Relaxed structures from a DFT study of these cases:
- dicarbonyl(methylcyclopentadienyl)(nitrosyl)molybdenum adsorbed on methylated amorphous SiO2 (a model of SiOCH), with 2.8 Si-CH3 and 1.4 OH per nm²
- the reaction O-H* + Mo(MeCp)(CO)2(NO) → O-Mo(CO)2(NO)* + MeCpH (Mo(MeCp)(CO)2(NO) = dicarbonyl(methylcyclopentadienyl)(nitrosyl)molybdenum) on methylated amorphous SiO2 (a model of SiOCH), with 2.8 Si-CH3 and 1.4 OH per nm²
- the reaction Mo(MeCp)(CO)2(NO) → Mo(MeCp)(CO)(NO)* + CO (Mo(MeCp)(CO)2(NO) = dicarbonyl(methylcyclopentadienyl)(nitrosyl)molybdenum) on methylated amorphous SiO2 (a model of SiOCH), with 2.8 Si-CH3 and 1.4 OH per nm²

They can include metastable forms and reference structures, such as a clean host or a free molecule. Learned potentials proposed many of the starting structures, and made any amorphous part.

A slab (C6H19MoNO59Si29), relaxed in r2SCAN+rVV10 with the first 34 atoms held:
115
Lattice="12.0481 0 0 -0.1842 12.0409 0 0 0 32.5" pbc="T T F"
H 6.495 8.504 6
H 1.397 2.37 6.221
H 5.891 4.253 6.189
H 11.44 11.547 6.236
O 0.269 11.59 6.618
O 0.771 2.226 6.933
O 8.161 3.645 7.092
H 10.634 4.226 7.212
Si 6.606 3.958 7.436
Si 6.571 8.685 7.449
Si 0.771 0.764 7.654
O 7.192 10.182 7.744
H 2.94 4.14 7.884
Si 9.444 3.98 8.027
O 5.941 2.668 8.148
O 7.549 7.546 8.092
O 5.076 8.57 8.086
O 2.237 0.405 8.21
O 6.488 5.182 8.481
O 9.145 0.083 8.704
O 11.695 0.874 8.784
O 9.067 5.368 8.81
O 3.884 10.753 8.875
O 9.703 2.679 8.951
Si 7.654 6.183 8.968
Si 7.948 10.878 9
Si 3.326 0.06 9.346
Si 10.2 1.178 9.301
Si 4.285 9.267 9.312
O 8.806 9.659 9.647
O 2.968 8.441 9.835
O 6.863 11.426 10.101
O 5.329 9.28 10.562
O 2.308 11.819 10.685
Si 3.023 4.3 9.331
O 3.021 5.895 9.469
O 4.471 1.164 9.662
Si 5.369 2.512 9.673
O 4.39 3.747 9.99
O 1.811 3.601 10.154
O 7.307 6.461 10.517
Si 2.852 7.024 10.581
O 6.529 2.611 10.823
O 10.328 1.089 10.901
Si 9.203 9.477 11.21
O 1.408 6.788 11.286
O 11.721 3.275 11.521
O 10.682 10.024 11.471
O 4.133 7.037 11.589
Si 1.291 3.323 11.663
O 9.022 7.963 11.716
Si 7.096 11.465 11.716
O 9.032 3.162 11.849
Si 10.46 2.347 11.909
Si 4.97 8.405 11.921
Si 7.581 2.404 12.045
Si 7.676 7.089 11.953
Si 2 0.296 12.129
O 7.948 0.84 12.07
O 8.174 10.343 12.094
O 1.945 1.93 12.219
O 0.313 11.829 12.342
O 6.409 7.963 12.516
O 1.673 4.575 12.652
O 5.867 11.27 12.745
Si 1.154 6.128 12.753
Si 11.423 10.603 12.783
O 3.979 9.259 12.868
O 8.008 5.966 13.04
O 0.259 9.356 13.299
O 2.73 11.63 13.267
O 10.755 1.836 13.396
O 11.692 6.14 13.353
O 7.106 2.744 13.557
O 1.929 7.18 13.737
H 9.2 3.883 13.752
O 10.378 11.246 13.86
Si 3.356 10.29 13.958
Si 1.132 8.483 14.353
Si 5.977 11.238 14.412
Si 10.359 0.709 14.494
O 9.177 4.281 14.631
Si 8.501 5.772 14.583
H 7.073 9.093 14.667
H 8.278 10.372 14.738
O 6.279 0.708 14.945
O 8.834 1.036 14.904
Si 7.413 1.862 14.937
Si 11.304 6.483 14.937
O 2.259 9.513 14.877
O 4.528 10.736 14.947
O 3.552 2.569 14.973
O 9.714 6.803 14.973
C 7.27 10.099 15.04
H 6.229 5.456 15.431
O 0.067 7.849 15.392
N 2.638 2.094 15.523
O 11.384 0.868 15.724
H 11.414 4.163 15.718
C 7.094 6.051 15.728
H 6.806 7.104 15.692
H 0.903 5.026 15.981
C 11.862 5.108 16.029
H 7.221 10.079 16.131
Mo 1.146 1.373 16.238
C 7.225 2.778 16.512
H 6.296 3.349 16.527
H 8.059 3.44 16.725
H 7.345 5.813 16.762
C 2.296 0.071 17.121
H 11.595 5.292 17.072
H 7.162 2.028 17.304
O 2.769 11.34 17.661
C 1.455 2.513 17.779
O 1.614 3.198 18.69

A slab (C11H27MoNO58Si29), relaxed in r2SCAN+rVV10 with the first 34 atoms held:
127
Lattice="12.0481 0 0 -0.1842 12.0409 0 0 0 32.5" pbc="T T F"
H 6.495 8.504 6
H 1.397 2.37 6.221
H 5.891 4.253 6.189
H 11.44 11.547 6.236
O 0.269 11.591 6.618
O 0.771 2.226 6.933
O 8.161 3.645 7.092
H 10.633 4.226 7.212
Si 6.606 3.958 7.436
Si 6.571 8.685 7.449
Si 0.771 0.764 7.654
O 7.192 10.182 7.744
H 2.94 4.14 7.884
Si 9.444 3.98 8.027
O 5.941 2.668 8.148
O 7.549 7.546 8.092
O 5.076 8.57 8.086
O 2.237 0.405 8.21
O 6.488 5.182 8.481
O 9.145 0.083 8.704
O 11.695 0.874 8.784
O 9.067 5.368 8.81
O 3.884 10.753 8.875
O 9.703 2.679 8.951
Si 7.654 6.183 8.968
Si 7.948 10.878 9.001
Si 3.326 0.06 9.347
Si 10.2 1.178 9.301
Si 4.285 9.267 9.312
O 8.806 9.659 9.647
O 2.968 8.441 9.835
O 6.863 11.426 10.101
O 5.329 9.28 10.562
O 2.308 11.819 10.685
Si 3.021 4.3 9.33
O 3.01 5.894 9.471
O 4.47 1.165 9.662
Si 5.367 2.513 9.67
O 4.39 3.749 9.989
O 1.811 3.591 10.147
O 7.313 6.457 10.52
Si 2.847 7.025 10.583
O 6.534 2.612 10.813
O 10.331 1.095 10.902
Si 9.199 9.477 11.213
O 1.405 6.793 11.292
O 11.726 3.283 11.524
O 10.675 10.035 11.482
O 4.133 7.033 11.584
Si 1.3 3.324 11.662
O 9.02 7.965 11.719
Si 7.094 11.467 11.715
Si 10.465 2.359 11.902
O 9.032 3.162 11.858
Si 4.968 8.402 11.919
Si 7.577 2.405 12.04
Si 7.677 7.085 11.96
Si 2.007 0.294 12.132
O 7.951 0.842 12.064
O 8.175 10.348 12.098
O 1.949 1.929 12.217
O 0.318 11.828 12.348
O 6.408 7.965 12.512
O 1.692 4.577 12.64
O 5.864 11.274 12.742
Si 1.159 6.125 12.759
Si 11.431 10.601 12.788
O 3.973 9.255 12.863
O 8.003 5.972 13.056
O 0.252 9.35 13.308
O 2.738 11.625 13.264
O 10.771 1.834 13.39
O 11.706 6.124 13.37
O 7.074 2.744 13.541
H 9.199 3.912 13.726
O 1.936 7.181 13.738
O 10.401 11.258 13.887
Si 3.354 10.282 13.957
Si 1.132 8.475 14.359
Si 5.97 11.235 14.41
Si 10.295 0.723 14.451
O 9.161 4.271 14.622
Si 8.507 5.773 14.602
H 7.095 9.104 14.601
H 8.281 10.39 14.772
O 6.251 0.708 14.941
O 8.788 1.034 14.87
Si 7.368 1.88 14.934
O 2.255 9.512 14.877
O 4.532 10.713 14.946
Si 11.314 6.463 14.961
O 9.726 6.802 14.967
C 7.267 10.093 15.029
O 0.071 7.845 15.401
H 6.241 5.488 15.494
H 0.12 1.117 15.661
H 6.854 7.124 15.746
O 11.233 0.943 15.791
H 11.427 4.152 15.777
C 7.124 6.066 15.769
H 0.9 5.031 16.056
C 11.858 5.108 16.071
H 7.183 10.012 16.115
C 7.166 2.801 16.495
H 6.212 3.329 16.506
H 7.97 3.496 16.712
H 7.402 5.817 16.793
H 9.887 10.232 16.905
H 11.552 5.301 17.101
H 7.138 2.061 17.299
H 7.783 11.738 17.667
H 0.332 9.767 17.835
C 9.81 10.803 17.823
Mo 10.736 1.063 17.989
N 10.174 2.757 18.141
C 8.71 11.618 18.205
O 9.733 3.845 18.345
C 0.506 1.564 18.469
C 0.042 10.084 18.838
C 10.817 10.865 18.812
O 1.56 1.815 18.892
H 0.86 10.663 19.266
H -0.077 9.182 19.445
C 9.234 0.177 19.454
C 10.349 11.765 19.831
H 8.609 0.845 20.026
H 10.862 11.986 20.754

A slab (C11H27MoNO58Si29), relaxed in r2SCAN+rVV10 with the first 34 atoms held:
127
Lattice="12.0481 0 0 -0.1842 12.0409 0 0 0 32.5" pbc="T T F"
H 6.495 8.504 6
H 1.397 2.37 6.221
H 5.891 4.253 6.189
H 11.44 11.547 6.236
O 0.269 11.59 6.618
O 0.771 2.226 6.933
O 8.161 3.645 7.092
H 10.634 4.226 7.212
Si 6.606 3.958 7.436
Si 6.571 8.685 7.449
Si 0.771 0.764 7.654
O 7.192 10.182 7.744
H 2.94 4.14 7.884
Si 9.444 3.98 8.027
O 5.941 2.668 8.148
O 7.549 7.546 8.092
O 5.076 8.57 8.086
O 2.237 0.405 8.21
O 6.488 5.182 8.481
O 9.145 0.083 8.704
O 11.695 0.874 8.784
O 9.067 5.368 8.81
O 3.884 10.753 8.875
O 9.703 2.679 8.951
Si 7.654 6.183 8.968
Si 7.948 10.878 9.001
Si 3.326 0.06 9.347
Si 10.2 1.178 9.301
Si 4.285 9.267 9.312
O 8.806 9.659 9.647
O 2.968 8.441 9.835
O 6.863 11.426 10.101
O 5.329 9.28 10.562
O 2.308 11.819 10.685
Si 3.017 4.299 9.329
O 3.007 5.893 9.469
O 4.471 1.166 9.662
Si 5.366 2.515 9.67
O 4.386 3.748 9.989
O 1.806 3.591 10.146
O 7.311 6.459 10.518
Si 2.85 7.024 10.581
O 6.533 2.624 10.812
O 10.331 1.094 10.903
Si 9.201 9.481 11.213
O 1.409 6.791 11.294
O 11.726 3.281 11.531
O 10.68 10.027 11.488
O 4.137 7.031 11.581
Si 1.299 3.316 11.66
O 9.02 7.968 11.717
Si 7.09 11.467 11.717
Si 10.465 2.354 11.907
O 9.034 3.162 11.862
Si 4.97 8.401 11.918
Si 7.574 2.41 12.04
Si 7.677 7.09 11.955
Si 2.006 0.289 12.134
O 7.939 0.847 12.059
O 8.181 10.356 12.097
O 1.948 1.923 12.214
O 0.319 11.815 12.346
O 6.41 7.964 12.513
O 1.696 4.569 12.641
O 5.865 11.265 12.746
Si 1.169 6.117 12.758
Si 11.441 10.586 12.794
O 3.974 9.248 12.865
O 8.01 5.972 13.045
O 0.264 9.33 13.303
O 2.741 11.619 13.261
O 10.773 1.824 13.393
O 11.714 6.113 13.372
O 7.081 2.76 13.543
H 9.169 3.898 13.721
O 1.947 7.165 13.743
O 10.415 11.229 13.905
Si 3.363 10.282 13.957
Si 10.302 0.695 14.444
Si 1.147 8.465 14.357
Si 5.975 11.239 14.42
O 9.187 4.283 14.607
Si 8.511 5.777 14.587
H 7.079 9.107 14.635
O 8.785 1.022 14.819
H 8.284 10.382 14.771
O 6.232 0.726 14.918
Si 7.374 1.868 14.924
O 2.265 9.503 14.878
Si 11.316 6.464 14.952
O 9.729 6.804 14.97
C 7.27 10.102 15.041
O 4.534 10.714 14.95
H 6.237 5.499 15.449
O 0.087 7.83 15.401
O 11.305 0.913 15.745
C 7.12 6.065 15.746
H 6.861 7.126 15.734
H 11.345 4.17 15.773
H 11.569 1.829 15.879
H 0.867 4.971 16.041
C 11.83 5.099 16.074
H 7.197 10.065 16.13
C 7.245 2.784 16.499
H 6.356 3.414 16.519
H 8.119 3.392 16.716
H 7.377 5.801 16.772
H 1.156 10.702 16.848
H 11.551 5.306 17.109
H 7.139 2.031 17.282
H 11.103 9.139 17.394
C 0.536 10.764 17.732
N 8.854 12.01 17.738
Mo 10.82 0.133 17.831
O 7.682 11.806 17.804
C 11.465 9.947 18.009
C 10.671 1.926 18.568
C 0.695 11.699 18.784
H 1.666 0.393 18.87
O 10.591 2.938 19.138
C 10.909 10.402 19.246
H 10.045 9.984 19.743
C 11.697 11.482 19.746
C 11.767 0.083 21.088
H 0.031 1.127 21.057
H 10.741 0.05 21.453
H 0.169 11.605 21.813

A slab (C12H27MoNO59Si29), relaxed in r2SCAN+rVV10 with the first 34 atoms held:
129
Lattice="12.0481 0 0 -0.1842 12.0409 0 0 0 32.5" pbc="T T F"
H 6.495 8.504 6
H 1.397 2.37 6.221
H 5.891 4.253 6.189
H 11.44 11.547 6.236
O 0.269 11.591 6.618
O 0.771 2.226 6.933
O 8.161 3.645 7.092
H 10.633 4.226 7.212
Si 6.606 3.958 7.436
Si 6.571 8.685 7.449
Si 0.771 0.764 7.654
O 7.192 10.182 7.744
H 2.94 4.14 7.884
Si 9.444 3.98 8.027
O 5.941 2.668 8.148
O 7.549 7.546 8.092
O 5.076 8.57 8.086
O 2.237 0.405 8.21
O 6.488 5.182 8.481
O 9.145 0.083 8.704
O 11.695 0.874 8.784
O 9.067 5.368 8.81
O 3.884 10.753 8.875
O 9.703 2.679 8.951
Si 7.654 6.183 8.968
Si 7.948 10.878 9.001
Si 3.326 0.06 9.347
Si 10.2 1.178 9.301
Si 4.285 9.267 9.312
O 8.806 9.659 9.647
O 2.968 8.441 9.835
O 6.863 11.426 10.101
O 5.329 9.28 10.562
O 2.308 11.819 10.685
Si 3.013 4.298 9.332
O 3.015 5.892 9.469
O 4.475 1.163 9.664
Si 5.367 2.516 9.669
O 4.38 3.742 9.992
O 1.799 3.6 10.156
O 7.305 6.468 10.515
Si 2.854 7.024 10.581
O 6.541 2.643 10.804
O 10.324 1.08 10.904
Si 9.209 9.481 11.21
O 1.413 6.789 11.29
O 10.695 10.015 11.457
O 11.731 3.241 11.563
O 4.139 7.034 11.584
Si 1.302 3.311 11.672
O 9.019 7.97 11.721
Si 7.095 11.467 11.715
Si 10.473 2.309 11.946
O 9.052 3.145 11.891
Si 4.971 8.404 11.921
O 7.927 0.854 12.047
Si 7.578 2.418 12.034
Si 7.674 7.094 11.952
Si 2.012 0.291 12.134
O 8.191 10.362 12.094
O 1.979 1.928 12.224
O 0.32 11.833 12.33
O 6.412 7.971 12.518
O 1.683 4.571 12.652
Si 1.155 6.123 12.752
Si 11.454 10.586 12.762
O 5.872 11.269 12.752
O 3.98 9.249 12.874
O 7.995 5.959 13.028
O 11.69 6.14 13.337
O 0.312 9.344 13.25
O 2.745 11.612 13.256
O 10.772 1.773 13.43
O 7.056 2.765 13.532
H 9.225 3.9 13.697
O 1.935 7.157 13.749
O 10.412 11.196 13.86
Si 3.355 10.279 13.965
Si 1.142 8.474 14.341
Si 5.958 11.261 14.42
Si 10.289 0.635 14.484
H 4.525 3.15 14.619
O 9.191 4.272 14.589
Si 8.506 5.759 14.565
H 8.263 10.352 14.702
O 8.735 0.961 14.759
H 7.008 9.125 14.781
O 6.193 0.751 14.931
Si 7.375 1.858 14.892
H 2.982 3.952 14.883
Si 11.295 6.49 14.921
O 9.703 6.806 14.947
O 2.266 9.495 14.885
O 4.528 10.718 14.957
H 1.414 1.765 15.063
C 7.263 10.145 15.071
C 3.802 3.442 15.388
H 6.246 5.406 15.421
O 0.045 7.87 15.362
H 11.472 4.168 15.703
C 7.104 6.008 15.723
H 6.8 7.057 15.699
C 2.148 1.493 15.808
O 11.127 0.7 15.858
H 0.903 5.099 16.02
C 11.859 5.135 16.024
C 3.319 2.232 16.116
H 4.288 4.153 16.057
H 7.269 10.197 16.163
H 10.857 1.333 16.536
C 7.373 2.743 16.499
C 2.095 0.343 16.649
H 6.513 3.398 16.624
H 8.282 3.319 16.652
H 1.129 11.642 16.651
H 7.365 5.763 16.752
H 11.547 5.303 17.057
C 3.987 1.538 17.172
H 7.323 1.972 17.274
C 3.234 0.372 17.488
H 4.923 1.828 17.622
Mo 1.913 2.249 18.042
N 0.126 2.469 18.138
O 10.992 2.538 18.066
H 3.307 11.673 18.23
C 2.308 4.167 18.324
O 2.56 5.286 18.42
C 2.122 1.919 19.991
O 2.252 1.688 21.108
